Relaxed structures from a DFT study of one Zr atom on free-standing monolayer h-BN with a six-atom hole (one ring)

They can include metastable forms and reference structures, such as a clean host or a free molecule. Learned potentials proposed many of the starting structures, and made any amorphous part.

A slab (33 B, 33 N and 1 Zr atoms), relaxed in r2SCAN+rVV10:
67
Lattice="14.9964 0 0 -7.4982 12.9873 0 0 0 14" pbc="T T F"
N 3.736 0.709 0.047
N 6.242 0.704 0.047
N 8.749 0.701 0.042
N 11.259 0.7 0.034
B 5.004 1.43 0.048
B 7.499 1.42 0.044
B 9.998 1.42 0.035
B 2.572 1.483 0.047
B 12.437 1.457 0.028
N 0.009 2.737 0.031
N 2.496 2.871 0.048
N 4.996 2.869 0.048
N 7.498 2.865 0.042
N 10.001 2.864 0.029
N 12.504 2.856 0.022
B -1.19 3.518 0.024
B 1.188 3.532 0.039
B 3.752 3.6 0.048
B 6.25 3.59 0.043
B 8.749 3.586 0.032
B 11.249 3.588 0.022
N -1.243 4.999 0.022
N 1.235 5.005 0.037
N 3.743 5.034 0.045
N 6.245 5.032 0.038
N 8.748 5.03 0.024
N 11.248 5.029 0.017
B -2.489 5.741 0.018
B -0.007 5.74 0.029
B 2.479 5.745 0.04
B 7.496 5.749 0.027
B 4.991 5.756 0.039
B 10 5.752 0.018
N -2.512 7.2 0.017
N -0.01 7.195 0.028
N 2.493 7.199 0.036
N 4.992 7.198 0.033
N 7.494 7.195 0.021
N 9.992 7.199 0.015
B -3.763 7.94 0.016
B -1.26 7.923 0.023
B 1.24 7.922 0.033
B 3.744 7.937 0.034
B 6.239 7.907 0.025
B 8.744 7.908 0.016
N -3.792 9.398 0.019
N -1.271 9.372 0.027
N 1.244 9.368 0.034
N 3.763 9.384 0.033
N 6.242 9.36 0.023
N 8.734 9.367 0.015
B 7.482 9.988 0.019
B -2.529 10.097 0.027
B -0.011 10.086 0.034
B 2.506 10.093 0.035
B -5.046 10.167 0.02
B 5.016 10.161 0.03
N -2.555 11.542 0.036
N -0.011 11.531 0.039
N 2.53 11.533 0.037
N -5.161 11.618 0.028
N 5.114 11.58 0.033
B -3.848 12.243 0.037
B -1.277 12.245 0.041
B 1.264 12.241 0.04
B 3.839 12.228 0.035
Zr -7.25 12.824 0.03

A slab (33 B, 33 N and 1 Zr atoms), relaxed in r2SCAN+rVV10:
67
Lattice="14.9964 0 0 -7.4982 12.9873 0 0 0 14" pbc="T T F"
N 3.734 0.72 7.015
N 6.244 0.721 7.01
N 8.752 0.724 6.999
N 11.257 0.729 6.991
B 4.996 1.44 7.016
B 7.494 1.44 7.005
B 9.989 1.45 6.992
B 2.556 1.476 7.019
B 12.421 1.502 6.985
N -0.012 2.756 7
N 2.489 2.876 7.022
N 4.993 2.884 7.022
N 7.495 2.885 7.006
N 9.997 2.889 6.987
N 12.497 2.89 6.98
B 1.186 3.537 7.01
B -1.192 3.551 6.988
B 3.744 3.608 7.023
B 6.244 3.606 7.014
B 8.743 3.61 6.994
B 11.241 3.62 6.98
N -1.238 5.025 6.985
N 1.24 5.019 7.008
N 3.745 5.048 7.022
N 6.245 5.05 7.014
N 8.748 5.052 6.991
N 11.25 5.054 6.977
B -2.482 5.765 6.979
B 0.004 5.759 6.996
B 2.485 5.761 7.015
B 4.993 5.772 7.018
B 7.497 5.769 7.001
B 10.002 5.776 6.982
N -2.496 7.218 6.979
N 0.007 7.214 6.994
N 2.508 7.22 7.012
N 5.002 7.219 7.015
N 7.5 7.215 6.999
N 10.001 7.218 6.98
B -1.243 7.941 6.987
B 1.257 7.942 7.002
B 6.249 7.928 7.007
B 8.755 7.927 6.988
B -3.747 7.957 6.979
B 3.76 7.96 7.013
N -3.766 9.404 6.983
N -1.247 9.388 6.99
N 1.268 9.391 7.001
N 3.789 9.419 7.009
N 6.259 9.387 7.005
N 8.751 9.38 6.987
B 7.511 10.007 6.996
B -2.509 10.112 6.989
B 0.008 10.106 6.997
B 2.525 10.117 7.004
B -5.019 10.181 6.988
B 5.043 10.187 7.006
N -5.117 11.6 6.996
N -2.533 11.553 6.998
N 0.008 11.551 7
N 2.552 11.561 7.001
N 5.158 11.638 7.003
B -3.842 12.248 7.003
B -1.267 12.261 7.003
B 1.274 12.265 7
B 3.844 12.263 6.999
Zr 7.246 12.843 7.001

A slab (33 B, 33 N and 1 Zr atoms, net moment 2 μB), relaxed in r2SCAN+rVV10:
67
Lattice="14.9964 0 0 -7.4982 12.9873 0 0 0 14" pbc="T T F"
N 3.745 0.71 6.995
N 6.244 0.715 6.995
N 8.739 0.716 6.997
N 11.23 0.703 7
B 5.001 1.439 6.994
B 7.486 1.439 6.996
B 9.951 1.449 6.999
B 2.564 1.472 6.993
B 12.181 1.636 7.004
N -0.011 2.793 6.999
N 2.491 2.87 6.993
N 4.993 2.88 6.993
N 7.491 2.882 6.996
N 9.989 2.89 7.001
N 12.505 2.926 7.007
B -1.159 3.584 7.002
B 1.186 3.55 6.996
B 3.744 3.608 6.993
B 6.24 3.608 6.994
B 8.73 3.615 6.998
B 11.216 3.649 7.004
N -1.236 5.043 7.002
N 1.247 5.028 6.996
N 3.748 5.047 6.993
N 6.245 5.047 6.994
N 8.746 5.049 6.998
N 11.249 5.062 7.003
B -2.477 5.773 7.002
B 0.013 5.768 6.999
B 2.492 5.765 6.995
B 4.996 5.779 6.994
B 7.492 5.772 6.996
B 9.994 5.779 7
N -2.492 7.216 7
N 0.011 7.217 6.998
N 2.512 7.218 6.996
N 5.009 7.22 6.994
N 7.502 7.208 6.995
N 10.005 7.209 6.999
B -3.745 7.942 6.999
B -1.238 7.938 6.999
B 1.263 7.939 6.997
B 6.26 7.949 6.995
B 8.753 7.922 6.996
B 3.767 7.959 6.995
N -3.756 9.387 6.999
N -1.245 9.382 6.998
N 1.266 9.384 6.997
N 3.789 9.407 6.996
N 6.285 9.392 6.995
N 8.758 9.354 6.996
B -5.017 10.122 6.998
B -2.503 10.099 6.998
B 0.012 10.097 6.997
B 2.529 10.102 6.996
B 7.533 10.103 6.995
B 5.059 10.182 6.996
N -2.525 11.544 6.997
N 0.005 11.543 6.996
N 2.534 11.547 6.997
N -5.094 11.572 6.999
N 5.119 11.616 6.998
B -3.81 12.24 6.997
B 1.27 12.249 6.996
B 3.846 12.207 6.998
B -1.261 12.255 6.996
Zr -7.07 12.504 7

A slab (33 B and 33 N atoms), relaxed in r2SCAN+rVV10:
66
Lattice="14.9964 0 0 -7.4982 12.9873 0 0 0 14" pbc="T T F"
N 3.766 0.7 7.013
N 6.256 0.72 7.015
N 8.742 0.72 7.014
N 11.231 0.7 7.009
B 5.034 1.446 7.011
B 7.499 1.442 7.012
B 9.964 1.446 7.007
B 2.787 1.612 7.001
B 12.21 1.612 6.994
N 0.001 2.841 6.977
N 2.487 2.916 6.991
N 5.002 2.891 7.006
N 7.499 2.889 7.007
N 9.995 2.891 6.997
N 12.511 2.916 6.98
B -1.153 3.596 6.977
B 1.154 3.596 6.983
B 3.767 3.64 6.998
B 6.255 3.614 7.006
B 8.743 3.614 7.001
B 11.23 3.64 6.987
N -1.245 5.058 6.978
N 1.246 5.058 6.985
N 3.749 5.062 6.998
N 6.249 5.054 7.005
N 8.749 5.054 6.999
N 11.248 5.062 6.986
B -2.481 5.779 6.984
B 0 5.781 6.983
B 2.481 5.779 6.994
B 4.996 5.777 7.005
B 7.499 5.768 7.005
B 10.001 5.777 6.995
N -2.496 7.22 6.992
N 0 7.223 6.991
N 2.497 7.22 7.001
N 4.992 7.214 7.011
N 7.499 7.214 7.01
N 10.005 7.214 7.001
B -1.244 7.943 6.996
B 1.245 7.942 7
B 6.232 7.91 7.015
B 8.765 7.91 7.009
B -3.736 7.954 7.001
B 3.737 7.954 7.011
N -3.743 9.384 7.01
N -1.245 9.38 7.005
N 1.246 9.38 7.009
N 3.743 9.384 7.018
N 6.219 9.381 7.023
N 8.778 9.381 7.017
B 7.499 9.773 7.022
B -2.494 10.101 7.011
B 0 10.098 7.01
B 2.494 10.101 7.016
B -4.962 10.195 7.016
B 4.963 10.195 7.022
N -2.498 11.541 7.016
N 0 11.544 7.015
N 2.498 11.541 7.018
N -5.04 11.571 7.02
N 5.041 11.571 7.023
B -3.809 12.192 7.018
B 3.81 12.192 7.018
B -1.255 12.251 7.016
B 1.256 12.251 7.016
